Relaxed structures from a DFT study of these cases:
- the reaction HfCp(NMe2)3 → C11H22HfN3* + H* (by C-H scission; HfCp(NMe2)3 = (cyclopentadienyl)tris(dimethylamido)hafnium) at a full inhibitor layer of acetic acid (bound by AcOH → C2H3O2* + ½ H2; 7.4 per nm²), less one molecule per cell, on bare W(110)
- (cyclopentadienyl)tris(dimethylamido)hafnium adsorbed on a full inhibitor layer of acetic acid (bound by AcOH → C2H3O2* + ½ H2; 7.4 per nm²), less one molecule per cell, on bare W(110)
- the reaction [C2H3O2]* + HfCp(NMe2)3 → NMe2* + [C2H3O2]Hf(C5H5)(NMe2)2* (HfCp(NMe2)3 = (cyclopentadienyl)tris(dimethylamido)hafnium) at a full inhibitor layer of acetic acid (bound by AcOH → C2H3O2* + ½ H2; 7.4 per nm²), less one molecule per cell, on bare W(110)
- the reaction HfCp(NMe2)3 → Hf(C5H5)(NMe2)2* + NMe2* (HfCp(NMe2)3 = (cyclopentadienyl)tris(dimethylamido)hafnium) at a full inhibitor layer of acetic acid (bound by AcOH → C2H3O2* + ½ H2; 7.4 per nm²), less one molecule per cell, on bare W(110)
- the reaction HfCp(NMe2)3 → C11H22HfN3* + H* (by C-H scission; HfCp(NMe2)3 = (cyclopentadienyl)tris(dimethylamido)hafnium) at a full inhibitor layer of acetic acid (bound by AcOH → C2H3O2* + ½ H2; 7.4 per nm²) on bare W(110)
- (cyclopentadienyl)tris(dimethylamido)hafnium adsorbed on a full inhibitor layer of acetic acid (bound by AcOH → C2H3O2* + ½ H2; 7.4 per nm²) on bare W(110)
- the reaction HfCp(NMe2)3 → Hf(C5H5)(NMe2)2* + NMe2* (HfCp(NMe2)3 = (cyclopentadienyl)tris(dimethylamido)hafnium) at a full inhibitor layer of acetic acid (bound by AcOH → C2H3O2* + ½ H2; 7.4 per nm²) on bare W(110)
- the reaction [C2H3O2]* + HfCp(NMe2)3 → NMe2* + [C2H3O2]Hf(C5H5)(NMe2)2* (HfCp(NMe2)3 = (cyclopentadienyl)tris(dimethylamido)hafnium) at a full inhibitor layer of acetic acid (bound by AcOH → C2H3O2* + ½ H2; 7.4 per nm²) on bare W(110)

They can include metastable forms and reference structures, such as a clean host or a free molecule. Learned potentials proposed many of the starting structures, and made any amorphous part.

A slab (C20H30O20W84), relaxed in r2SCAN+rVV10 with the first 42 atoms held:
154
Lattice="12.9382 0 0 -5.9863 11.47 0 0 0 25" pbc="T T F"
W 3.862 0.273 6
W 11.586 0.819 6
W 6.373 1.365 6
W 1.159 1.912 6
W 8.883 2.458 6
W 3.669 3.004 6
W -1.545 3.55 6
W 6.179 4.096 6
W 0.965 4.643 6
W 8.69 5.189 6
W 3.476 5.735 6
W -1.738 6.281 6
W 5.986 6.827 6
W 0.772 7.374 6
W 8.497 7.92 6
W 3.283 8.466 6
W -1.931 9.012 6
W 5.793 9.558 6
W 0.579 10.104 6
W -4.635 10.651 6
W 3.09 11.197 6
W 0 0 8.235
W 7.724 0.546 8.235
W 2.51 1.092 8.235
W 10.235 1.639 8.235
W 5.021 2.185 8.235
W -0.193 2.731 8.235
W 7.531 3.277 8.235
W 2.317 3.823 8.235
W 10.042 4.37 8.235
W 4.828 4.916 8.235
W -0.386 5.462 8.235
W 7.338 6.008 8.235
W 2.124 6.554 8.235
W -3.09 7.101 8.235
W 4.635 7.647 8.235
W -0.579 8.193 8.235
W 7.145 8.739 8.235
W 1.931 9.285 8.235
W -3.283 9.832 8.235
W 4.441 10.378 8.235
W -0.772 10.924 8.235
W 3.858 0.273 10.468
W 11.591 0.816 10.47
W 6.375 1.364 10.484
W 1.156 1.919 10.472
W 8.887 2.456 10.467
W 3.67 3.005 10.458
W -1.552 3.548 10.467
W 6.179 4.088 10.467
W 0.967 4.639 10.467
W 8.684 5.189 10.462
W 3.478 5.734 10.467
W -1.736 6.283 10.464
W 5.974 6.812 10.451
W 0.771 7.37 10.479
W 8.495 7.923 10.457
W 3.278 8.465 10.464
W -1.928 9.014 10.453
W 5.798 9.561 10.463
W 0.578 10.109 10.465
W -4.62 10.671 10.454
W 3.093 11.194 10.458
W 7.154 8.75 12.536
W 7.735 0.534 12.686
W 2.528 1.079 12.678
W 10.219 1.646 12.677
W 5.013 2.199 12.686
W -0.18 2.724 12.679
W 7.511 3.293 12.673
W 2.317 3.837 12.686
W 10.035 4.36 12.671
W 4.811 4.935 12.679
W -0.414 5.467 12.667
W 7.346 6.012 12.656
W 2.116 6.55 12.672
W -3.109 7.114 12.655
W 4.676 7.653 12.663
W -0.592 8.191 12.681
W 1.957 9.267 12.666
W -3.292 9.831 12.685
W 4.449 10.368 12.684
W -0.756 10.901 12.663
W 6.943 11.469 12.68
O 7.3 3.225 14.745
O 4.885 5.226 14.75
O -0.473 5.683 14.74
O -3.296 7.01 14.736
O 1.97 9.029 14.738
O -0.554 10.965 14.728
O 7.499 0.335 14.774
O 2.517 0.823 14.755
O 10.24 1.898 14.753
O 5.235 2.382 14.77
O 0.046 2.851 14.762
O 2.109 3.704 14.75
O 9.992 4.116 14.754
O 7.531 6.302 14.758
O 2.14 6.806 14.765
O 4.794 7.457 14.766
O -0.663 7.905 14.764
O -3.293 10.068 14.765
O 4.625 10.503 14.754
O 6.725 11.258 14.778
C 10.1 3.005 15.35
C 8.572 6.726 15.342
C -0.652 6.78 15.344
C 2.099 7.931 15.348
C 0.498 11.307 15.344
C 6.252 2.856 15.353
C 1.09 3.262 15.352
C 4.885 6.338 15.352
C 5.657 10.901 15.362
C -3.358 11.184 15.356
C 6.255 2.986 16.844
C 10.086 3.002 16.846
C 1.115 3.235 16.848
C 5.022 6.307 16.843
C -0.866 6.71 16.825
C 8.509 6.965 16.821
C 2.219 7.99 16.839
C 0.5 11.092 16.825
C 5.633 10.915 16.86
C -3.327 11.197 16.852
H -1.667 5.997 17.025
H 7.645 7.593 17.044
H 0.111 10.094 17.022
H 6.601 3.983 17.112
H 6.016 5.937 17.087
H 3.05 8.65 17.092
H 12.07 0.366 17.23
H 3.135 0.64 17.207
H 9.77 2.028 17.218
H 0.68 2.304 17.211
H 11.099 3.202 17.206
H 2.136 3.342 17.208
H 9.426 3.785 17.218
H 0.51 4.063 17.227
H -3.525 7.456 17.164
H -1.124 7.688 17.227
H 6.223 10.074 17.239
H -2.804 10.318 17.225
H 4.61 10.825 17.219
H -4.354 11.179 17.226
H 1.5 11.203 17.237
H 5.805 0.329 17.3
H 6.968 2.276 17.269
H 5.263 2.81 17.254
H 4.297 5.611 17.268
H 0.037 6.34 17.314
H 2.381 7.002 17.259
H 4.897 7.298 17.271
H 1.317 8.426 17.266
H 8.376 6.02 17.354

A slab (C31H53HfN3O20W84), relaxed in r2SCAN+rVV10 with the first 42 atoms held:
192
Lattice="12.9382 0 0 -5.9863 11.47 0 0 0 32.5" pbc="T T F"
W 3.862 0.273 6
W 11.586 0.819 6
W 6.373 1.365 6
W 1.159 1.912 6
W 8.883 2.458 6
W 3.669 3.004 6
W -1.545 3.55 6
W 6.179 4.096 6
W 0.965 4.643 6
W 8.69 5.189 6
W 3.476 5.735 6
W -1.738 6.281 6
W 5.986 6.827 6
W 0.772 7.374 6
W 8.497 7.92 6
W 3.283 8.466 6
W -1.931 9.012 6
W 5.793 9.558 6
W 0.579 10.104 6
W -4.635 10.651 6
W 3.09 11.197 6
W 0 0 8.235
W 7.724 0.546 8.235
W 2.51 1.092 8.235
W 10.235 1.639 8.235
W 5.021 2.185 8.235
W -0.193 2.731 8.235
W 7.531 3.277 8.235
W 2.317 3.823 8.235
W 10.042 4.37 8.235
W 4.828 4.916 8.235
W -0.386 5.462 8.235
W 7.338 6.008 8.235
W 2.124 6.554 8.235
W -3.09 7.101 8.235
W 4.635 7.647 8.235
W -0.579 8.193 8.235
W 7.145 8.739 8.235
W 1.931 9.285 8.235
W -3.283 9.832 8.235
W 4.441 10.378 8.235
W -0.772 10.924 8.235
W 5.973 6.813 10.444
W 3.093 11.194 10.45
W 3.858 0.27 10.475
W 11.594 0.815 10.468
W 6.375 1.364 10.483
W 1.157 1.92 10.466
W 8.888 2.454 10.461
W 3.672 3.008 10.452
W -1.549 3.549 10.462
W 6.181 4.085 10.464
W 0.968 4.644 10.463
W 8.684 5.186 10.459
W 3.477 5.736 10.467
W -1.736 6.289 10.467
W 0.768 7.375 10.479
W 8.496 7.92 10.468
W 3.279 8.467 10.458
W -1.939 9.02 10.477
W 5.791 9.562 10.454
W 0.572 10.109 10.47
W -4.622 10.66 10.477
W 7.352 5.997 12.646
W 7.167 8.712 12.565
W 1.959 9.271 12.649
W 12.92 0.029 12.685
W 7.756 0.542 12.674
W 2.514 1.104 12.654
W 10.225 1.632 12.661
W 5.018 2.207 12.681
W -0.173 2.733 12.667
W 7.517 3.281 12.676
W 2.32 3.857 12.681
W 10.045 4.342 12.661
W 4.807 4.926 12.673
W -0.406 5.479 12.66
W 2.115 6.559 12.668
W -3.089 7.088 12.67
W 4.705 7.657 12.653
W -0.601 8.192 12.697
W 4.461 10.36 12.672
W -0.749 10.9 12.671
W -3.31 9.843 12.774
H -4.699 9.214 13.922
O 2.551 1.013 14.727
O 10.299 1.861 14.745
O 0.052 2.881 14.749
O 2.1 3.769 14.747
O 10.07 4.076 14.748
O -0.42 5.678 14.739
O 7.546 6.136 14.728
O 1.996 9.059 14.719
O 4.636 10.473 14.738
O -0.461 10.978 14.742
O 7.585 0.357 14.757
O 5.233 2.37 14.764
O 7.304 3.207 14.764
O 4.882 5.217 14.75
O -3.279 6.845 14.778
O 2.184 6.837 14.768
O 4.839 7.452 14.758
O -0.626 7.902 14.792
O 6.684 11.363 14.808
O -3.051 10.292 14.873
C 10.247 2.975 15.34
C 1.084 3.315 15.343
C 4.92 6.332 15.342
C 8.64 6.346 15.334
C 2.171 7.971 15.334
C 0.6 11.313 15.34
C 6.251 2.828 15.358
C -0.527 6.775 15.358
C 5.615 10.974 15.361
C -3.159 11.439 15.384
H -4.498 9.007 16.173
C 10.418 2.971 16.83
C 1.096 3.274 16.84
H 8.449 4.824 16.764
C 8.716 5.88 16.753
C 5.116 6.314 16.828
C 2.432 8.076 16.804
C 0.659 11.07 16.818
C 5.433 11.121 16.843
C 3.025 0.138 16.857
C 6.228 2.933 16.853
C -0.483 6.7 16.855
H 3.312 8.711 16.922
H 10.559 0.302 17.001
H 6.131 5.969 17.02
H 6.771 8.948 17.021
H 0.221 10.092 17.02
H 3.246 1.181 17.079
H 11.268 2.343 17.086
H 6.35 3.977 17.137
H 9.72 6.012 17.141
C 7.848 8.917 17.079
H 0.939 2.245 17.17
H 2.046 3.645 17.221
H 0.274 3.878 17.229
H 10.581 3.977 17.203
H -1.272 6.036 17.209
H 0.467 6.258 17.156
H -2.69 8.61 17.205
H -2.157 10.964 17.199
H 1.688 11.111 17.171
H 12.307 0.064 17.321
H 6.046 0.342 17.347
H 7.067 2.378 17.276
H 9.527 2.549 17.305
H 5.287 2.559 17.253
H 4.423 5.611 17.294
H 2.608 7.102 17.251
H 4.997 7.307 17.251
H -0.594 7.682 17.306
H 1.604 8.57 17.307
H 5.192 10.158 17.295
H 8.019 6.429 17.382
H -3.881 11.315 17.371
C -3.056 8.597 18.236
N -4.516 8.732 18.264
H -2.754 7.655 18.702
H -2.584 9.406 18.798
H 3.841 9.114 19.072
H 6.272 5.736 19.524
H 8.949 5.773 19.482
H -4.59 11.117 19.498
H 4.601 7.597 19.557
H 4.856 11.223 19.594
C 4.439 8.633 19.857
N 5.691 9.337 20.059
Hf 7.557 8.526 20.211
H -2.988 11.335 20.208
C 6.909 6.116 20.311
C 8.327 6.144 20.282
C 5.409 10.722 20.401
C -4.043 11.134 20.446
H 6.325 11.286 20.579
H 3.825 8.634 20.772
H 1.571 0.52 21.028
N -4.2 9.883 21.173
H 4.794 10.788 21.31
C 6.485 6.673 21.539
C 8.774 6.725 21.49
H -3.134 6.901 21.762
H 5.462 6.808 21.855
H -2.379 10.106 22.213
C 7.634 7.06 22.266
C -3.448 9.929 22.405
H -3.541 8.997 22.959
H -3.794 10.745 23.056
H 7.636 7.523 23.241

A slab (C31H53HfN3O20W84), relaxed in r2SCAN+rVV10 with the first 42 atoms held:
192
Lattice="12.9382 0 0 -5.9863 11.47 0 0 0 32.5" pbc="T T F"
W 3.862 0.273 6
W 11.586 0.819 6
W 6.373 1.365 6
W 1.159 1.912 6
W 8.883 2.458 6
W 3.669 3.004 6
W -1.545 3.55 6
W 6.179 4.096 6
W 0.965 4.643 6
W 8.69 5.189 6
W 3.476 5.735 6
W -1.738 6.281 6
W 5.986 6.827 6
W 0.772 7.374 6
W 8.497 7.92 6
W 3.283 8.466 6
W -1.931 9.012 6
W 5.793 9.558 6
W 0.579 10.104 6
W -4.635 10.651 6
W 3.09 11.197 6
W 0 0 8.235
W 7.724 0.546 8.235
W 2.51 1.092 8.235
W 10.235 1.639 8.235
W 5.021 2.185 8.235
W -0.193 2.731 8.235
W 7.531 3.277 8.235
W 2.317 3.823 8.235
W 10.042 4.37 8.235
W 4.828 4.916 8.235
W -0.386 5.462 8.235
W 7.338 6.008 8.235
W 2.124 6.554 8.235
W -3.09 7.101 8.235
W 4.635 7.647 8.235
W -0.579 8.193 8.235
W 7.145 8.739 8.235
W 1.931 9.285 8.235
W -3.283 9.832 8.235
W 4.441 10.378 8.235
W -0.772 10.924 8.235
W 5.969 6.806 10.441
W 3.859 0.277 10.474
W 11.596 0.816 10.473
W 6.378 1.366 10.484
W 1.158 1.92 10.478
W 8.891 2.456 10.463
W 3.672 3.006 10.456
W -1.549 3.55 10.463
W 6.18 4.087 10.466
W 0.968 4.641 10.467
W 8.683 5.189 10.458
W 3.476 5.734 10.466
W -1.736 6.287 10.461
W 0.77 7.373 10.477
W 8.493 7.92 10.458
W 3.277 8.466 10.463
W -1.93 9.02 10.457
W 5.797 9.559 10.467
W 0.577 10.112 10.465
W -4.619 10.67 10.466
W 3.097 11.193 10.457
W 7.134 8.712 12.535
W 12.907 0.034 12.706
W 7.75 0.54 12.683
W 2.545 1.106 12.681
W 10.226 1.65 12.669
W 5.021 2.204 12.694
W -0.176 2.738 12.678
W 7.517 3.29 12.672
W 2.321 3.85 12.693
W 10.036 4.363 12.665
W 4.809 4.93 12.677
W -0.416 5.481 12.666
W 7.347 6.015 12.654
W 2.107 6.553 12.672
W -3.111 7.105 12.657
W 4.682 7.654 12.662
W -0.597 8.197 12.678
W 1.957 9.269 12.665
W -3.254 9.838 12.708
W 4.444 10.362 12.695
W -0.747 10.91 12.67
H -5.011 10.024 13.548
O 10.241 1.912 14.741
O 0.04 2.897 14.746
O 7.311 3.229 14.74
O 9.992 4.127 14.74
O 4.886 5.221 14.741
O -0.475 5.697 14.733
O 7.531 6.279 14.746
O -3.304 7.002 14.731
O 1.97 9.033 14.732
O -0.51 10.985 14.727
O 7.54 0.35 14.763
O 2.538 0.855 14.758
O 5.248 2.392 14.768
O 2.105 3.733 14.75
O 2.14 6.812 14.755
O 4.79 7.45 14.757
O -0.666 7.917 14.761
O -3.136 10.115 14.8
O 4.616 10.516 14.757
O 6.641 11.448 14.815
C 10.097 3.018 15.341
C 1.079 3.299 15.349
C 4.884 6.332 15.348
C 8.57 6.698 15.341
C -0.65 6.793 15.343
C 2.103 7.936 15.344
C 0.543 11.326 15.343
C 6.264 2.866 15.355
C 5.601 11.005 15.386
C -3.269 11.232 15.378
C 6.265 3.001 16.843
C 10.06 3.004 16.834
C 1.086 3.246 16.841
C 5.018 6.305 16.836
C -0.843 6.72 16.825
C 8.51 6.905 16.82
C 2.249 7.994 16.83
C 0.554 11.117 16.823
C 5.546 11.049 16.878
C -3.229 11.258 16.871
H -1.629 5.993 17.035
H 0.189 10.111 17.028
H 6.621 3.995 17.108
H 6.011 5.935 17.085
H 7.703 7.601 17.063
H 3.106 8.627 17.063
H 11.698 0.603 17.214
H 3.005 0.785 17.231
H 9.52 2.124 17.181
H 0.846 2.231 17.161
H 11.083 2.938 17.216
H 2.058 3.54 17.232
H 0.313 3.91 17.233
H 9.599 3.912 17.216
H -3.49 7.311 17.184
H -1.111 7.693 17.233
H -2.506 10.527 17.23
H 4.584 10.698 17.246
H 1.553 11.252 17.234
H 5.843 0.339 17.3
H 6.966 2.287 17.276
H 5.269 2.837 17.25
H 4.292 5.611 17.262
H 8.292 5.965 17.331
H 0.07 6.359 17.3
H 2.39 7.004 17.253
H 4.902 7.296 17.264
H 1.373 8.462 17.276
H 6.345 10.437 17.305
H -4.21 10.977 17.269
H 5.888 8.783 18.745
H -3.502 8.968 18.813
H 0.347 0.665 18.976
H 9.435 0.801 19.018
H 2.995 9.927 18.983
H -0.084 2.297 19.534
C 6.653 8.645 19.512
N 7.622 9.629 19.642
H 1.567 1.695 19.743
H 6.922 7.607 19.726
C 0.505 1.395 19.772
C -3.944 9.216 19.79
C 9.879 0.693 20.023
C 3.442 9.843 19.989
H 10.64 1.465 20.145
H 3.855 8.836 20.087
H -3.352 10.019 20.235
N 4.46 10.846 20.195
H -3.841 8.317 20.418
H 9.068 0.896 20.743
H 2.609 9.943 20.705
N 0.14 0.843 21.06
Hf 6.283 10.411 21.093
H -0.164 2.748 21.921
C 0.406 1.821 22.09
H 1.47 2.107 22.112
H 5.649 7.523 22.224
H 8.176 8.348 22.62
C 5.947 8.47 22.646
C 7.283 8.906 22.854
H 0.139 1.447 23.077
H 4.002 9.474 23.056
C 5.081 9.495 23.088
C 7.236 10.197 23.425
C 5.877 10.567 23.561
H -4.849 10.806 23.683
H 11.491 0.03 23.956

A slab (C20H30O20W84), relaxed in r2SCAN+rVV10 with the first 42 atoms held:
154
Lattice="12.9382 0 0 -5.9863 11.47 0 0 0 25" pbc="T T F"
W 3.862 0.273 6
W 11.586 0.819 6
W 6.373 1.365 6
W 1.159 1.912 6
W 8.883 2.458 6
W 3.669 3.004 6
W -1.545 3.55 6
W 6.179 4.096 6
W 0.965 4.643 6
W 8.69 5.189 6
W 3.476 5.735 6
W -1.738 6.281 6
W 5.986 6.827 6
W 0.772 7.374 6
W 8.497 7.92 6
W 3.283 8.466 6
W -1.931 9.012 6
W 5.793 9.558 6
W 0.579 10.104 6
W -4.635 10.651 6
W 3.09 11.197 6
W 0 0 8.235
W 7.724 0.546 8.235
W 2.51 1.092 8.235
W 10.235 1.639 8.235
W 5.021 2.185 8.235
W -0.193 2.731 8.235
W 7.531 3.277 8.235
W 2.317 3.823 8.235
W 10.042 4.37 8.235
W 4.828 4.916 8.235
W -0.386 5.462 8.235
W 7.338 6.008 8.235
W 2.124 6.554 8.235
W -3.09 7.101 8.235
W 4.635 7.647 8.235
W -0.579 8.193 8.235
W 7.145 8.739 8.235
W 1.931 9.285 8.235
W -3.283 9.832 8.235
W 4.441 10.378 8.235
W -0.772 10.924 8.235
W 3.858 0.273 10.469
W 11.591 0.816 10.469
W 6.375 1.364 10.484
W 1.156 1.919 10.472
W 8.887 2.456 10.466
W 3.67 3.005 10.459
W -1.552 3.548 10.467
W 6.179 4.088 10.467
W 0.967 4.639 10.467
W 8.683 5.189 10.462
W 3.477 5.734 10.467
W -1.736 6.283 10.464
W 5.973 6.812 10.451
W 0.771 7.37 10.479
W 8.495 7.923 10.458
W 3.278 8.465 10.463
W -1.929 9.014 10.454
W 5.799 9.562 10.463
W 0.578 10.108 10.465
W -4.62 10.671 10.454
W 3.093 11.194 10.458
W 7.154 8.75 12.536
W 7.735 0.534 12.685
W 2.528 1.078 12.679
W 10.219 1.646 12.676
W 5.012 2.199 12.686
W -0.18 2.724 12.679
W 7.511 3.293 12.673
W 2.316 3.837 12.686
W 10.035 4.36 12.671
W 4.811 4.937 12.679
W -0.414 5.467 12.666
W 7.345 6.012 12.657
W 2.116 6.55 12.672
W -3.109 7.114 12.656
W 4.676 7.653 12.662
W -0.591 8.191 12.682
W 1.957 9.268 12.665
W -3.293 9.831 12.687
W 4.45 10.368 12.683
W -0.756 10.901 12.663
W 6.944 11.468 12.68
O 7.298 3.225 14.745
O 4.884 5.228 14.75
O -0.471 5.68 14.738
O -3.297 7.01 14.736
O 1.97 9.031 14.738
O -0.552 10.965 14.728
O 7.5 0.337 14.772
O 2.519 0.824 14.757
O 10.238 1.898 14.751
O 5.233 2.384 14.769
O 0.042 2.854 14.763
O 2.104 3.709 14.751
O 9.99 4.116 14.756
O 7.531 6.301 14.757
O 2.14 6.808 14.766
O 4.793 7.459 14.765
O -0.663 7.902 14.766
O -3.293 10.068 14.765
O 4.626 10.506 14.754
O 6.725 11.261 14.777
C 8.571 6.727 15.342
C -0.652 6.776 15.344
C 2.097 7.933 15.348
C 0.499 11.311 15.343
C 6.25 2.858 15.353
C 10.096 3.004 15.35
C 1.083 3.271 15.353
C 4.883 6.34 15.352
C 5.655 10.91 15.361
C -3.355 11.184 15.358
C 6.25 2.993 16.843
C 10.074 2.987 16.846
C 1.099 3.247 16.849
C 5.012 6.311 16.843
C -0.87 6.701 16.824
C 8.504 6.97 16.819
C 2.212 7.992 16.84
C 0.501 11.104 16.825
C 5.626 10.944 16.859
C -3.317 11.189 16.853
H -1.677 5.992 17.015
H 7.64 7.6 17.036
H 0.13 10.099 17.027
H 6.602 3.989 17.107
H 6 5.932 17.095
H 3.036 8.659 17.097
H 12.05 0.406 17.216
H 3.051 0.672 17.217
H 9.609 2.067 17.2
H 0.809 2.256 17.202
H 11.104 3.011 17.21
H 2.089 3.501 17.221
H 9.545 3.857 17.231
H 0.369 3.967 17.226
H -3.53 7.462 17.164
H -1.125 7.678 17.229
H -2.702 10.365 17.212
H 4.603 10.848 17.215
H -4.334 11.053 17.232
H 1.498 11.234 17.24
H 5.791 0.331 17.296
H 6.954 2.28 17.274
H 5.254 2.826 17.25
H 4.278 5.623 17.265
H 0.028 6.322 17.314
H 2.38 7.004 17.26
H 4.892 7.304 17.268
H 1.304 8.418 17.263
H 6.224 10.117 17.253
H 8.368 6.027 17.355

A slab (C31H53HfN3O20W84, net moment 0.9 μB), relaxed in r2SCAN+rVV10 with the first 42 atoms held:
192
Lattice="12.9382 0 0 -5.9863 11.47 0 0 0 32.5" pbc="T T F"
W 3.862 0.273 6
W 11.586 0.819 6
W 6.373 1.365 6
W 1.159 1.912 6
W 8.883 2.458 6
W 3.669 3.004 6
W -1.545 3.55 6
W 6.179 4.096 6
W 0.965 4.643 6
W 8.69 5.189 6
W 3.476 5.735 6
W -1.738 6.281 6
W 5.986 6.827 6
W 0.772 7.374 6
W 8.497 7.92 6
W 3.283 8.466 6
W -1.931 9.012 6
W 5.793 9.558 6
W 0.579 10.104 6
W -4.635 10.651 6
W 3.09 11.197 6
W 0 0 8.235
W 7.724 0.546 8.235
W 2.51 1.092 8.235
W 10.235 1.639 8.235
W 5.021 2.185 8.235
W -0.193 2.731 8.235
W 7.531 3.277 8.235
W 2.317 3.823 8.235
W 10.042 4.37 8.235
W 4.828 4.916 8.235
W -0.386 5.462 8.235
W 7.338 6.008 8.235
W 2.124 6.554 8.235
W -3.09 7.101 8.235
W 4.635 7.647 8.235
W -0.579 8.193 8.235
W 7.145 8.739 8.235
W 1.931 9.285 8.235
W -3.283 9.832 8.235
W 4.441 10.378 8.235
W -0.772 10.924 8.235
W 5.969 6.806 10.441
W 3.86 0.277 10.474
W 11.596 0.816 10.473
W 6.378 1.366 10.484
W 1.158 1.92 10.478
W 8.891 2.456 10.463
W 3.672 3.006 10.456
W -1.549 3.55 10.463
W 6.18 4.087 10.466
W 0.968 4.641 10.467
W 8.683 5.189 10.458
W 3.476 5.734 10.466
W -1.736 6.287 10.461
W 0.77 7.373 10.477
W 8.493 7.92 10.458
W 3.277 8.465 10.463
W -1.93 9.02 10.458
W 5.797 9.559 10.466
W 0.577 10.112 10.466
W -4.619 10.67 10.466
W 3.097 11.193 10.457
W 7.134 8.712 12.534
W 12.907 0.033 12.704
W 7.751 0.54 12.682
W 2.545 1.106 12.681
W 10.226 1.649 12.669
W 5.021 2.205 12.694
W -0.176 2.738 12.678
W 7.517 3.29 12.672
W 2.321 3.85 12.694
W 10.036 4.362 12.664
W 4.809 4.93 12.677
W -0.416 5.481 12.666
W 7.347 6.015 12.654
W 2.107 6.553 12.672
W -3.111 7.105 12.655
W 4.682 7.654 12.661
W -0.597 8.197 12.678
W 1.956 9.269 12.665
W -3.254 9.838 12.707
W 4.444 10.362 12.693
W -0.747 10.91 12.67
H -5.011 10.022 13.55
O 10.238 1.911 14.745
O 0.039 2.893 14.75
O 7.312 3.229 14.743
O 9.992 4.127 14.743
O 4.885 5.222 14.745
O -0.475 5.696 14.736
O -3.302 7.005 14.732
O 1.97 9.033 14.735
O -0.509 10.985 14.731
O 7.542 0.351 14.766
O 2.539 0.855 14.763
O 5.247 2.391 14.771
O 2.105 3.731 14.755
O 7.532 6.28 14.751
O 2.14 6.811 14.758
O 4.791 7.452 14.76
O -0.665 7.918 14.764
O -3.137 10.113 14.805
O 4.615 10.513 14.759
O 6.641 11.446 14.821
C 10.095 3.018 15.342
C 4.884 6.334 15.349
C 8.571 6.706 15.34
C -0.651 6.792 15.343
C 2.101 7.935 15.344
C 0.544 11.326 15.344
C 6.264 2.864 15.355
C 1.079 3.294 15.351
C 5.6 11 15.385
C -3.267 11.232 15.379
C 6.266 3.001 16.845
C 10.059 3.006 16.837
C 1.086 3.239 16.844
C 5.02 6.309 16.838
C -0.85 6.719 16.826
C 8.507 6.935 16.817
C 2.242 7.993 16.832
C 0.557 11.117 16.825
C 5.545 11.036 16.879
C -3.225 11.259 16.874
H -1.64 5.995 17.031
H 7.699 7.636 17.041
H 0.185 10.114 17.03
H 6.603 4.002 17.107
H 6.016 5.949 17.086
H 3.096 8.631 17.066
H 11.69 0.59 17.219
H 3.016 0.786 17.231
H 9.545 2.112 17.186
H 0.816 2.231 17.163
H 11.084 2.975 17.217
H 2.068 3.503 17.233
H 0.336 3.929 17.236
H 9.57 3.902 17.215
H -3.493 7.347 17.177
H -1.116 7.693 17.232
H -2.504 10.525 17.232
H 4.584 10.678 17.243
H 1.559 11.243 17.232
H 5.855 0.345 17.304
H 6.982 2.299 17.276
H 5.274 2.819 17.254
H 4.299 5.611 17.266
H 8.286 6.003 17.343
H 0.061 6.356 17.305
H 2.388 7.003 17.254
H 4.893 7.301 17.262
H 1.362 8.455 17.275
H 6.348 10.424 17.3
H -4.209 10.986 17.27
H 5.829 8.797 18.848
H -3.49 8.99 18.878
H 0.245 0.653 19.028
H 9.46 0.736 18.995
H 3.036 9.846 19.035
C 6.665 8.602 19.516
H -0.109 2.296 19.598
H 1.53 1.641 19.735
H 6.936 7.557 19.676
N 7.607 9.589 19.686
C 0.463 1.379 19.813
C -3.955 9.184 19.853
C 9.887 0.665 20.008
H 10.641 1.445 20.115
C 3.459 9.811 20.052
H 3.868 8.809 20.206
N 4.472 10.826 20.236
H -3.386 9.975 20.348
H -3.861 8.261 20.444
H 9.066 0.885 20.711
H 2.613 9.942 20.747
N 0.139 0.844 21.125
Hf 6.286 10.427 21.135
H -0.087 2.756 21.988
C 0.471 1.818 22.138
H 1.541 2.08 22.112
H 5.625 7.554 22.276
H 8.163 8.343 22.666
C 5.937 8.498 22.696
C 7.278 8.915 22.901
H 0.239 1.452 23.137
H 4.005 9.529 23.103
C 5.084 9.535 23.136
C 7.251 10.207 23.466
C 5.896 10.598 23.601
H -4.825 10.804 23.721
H 11.524 0.068 23.992
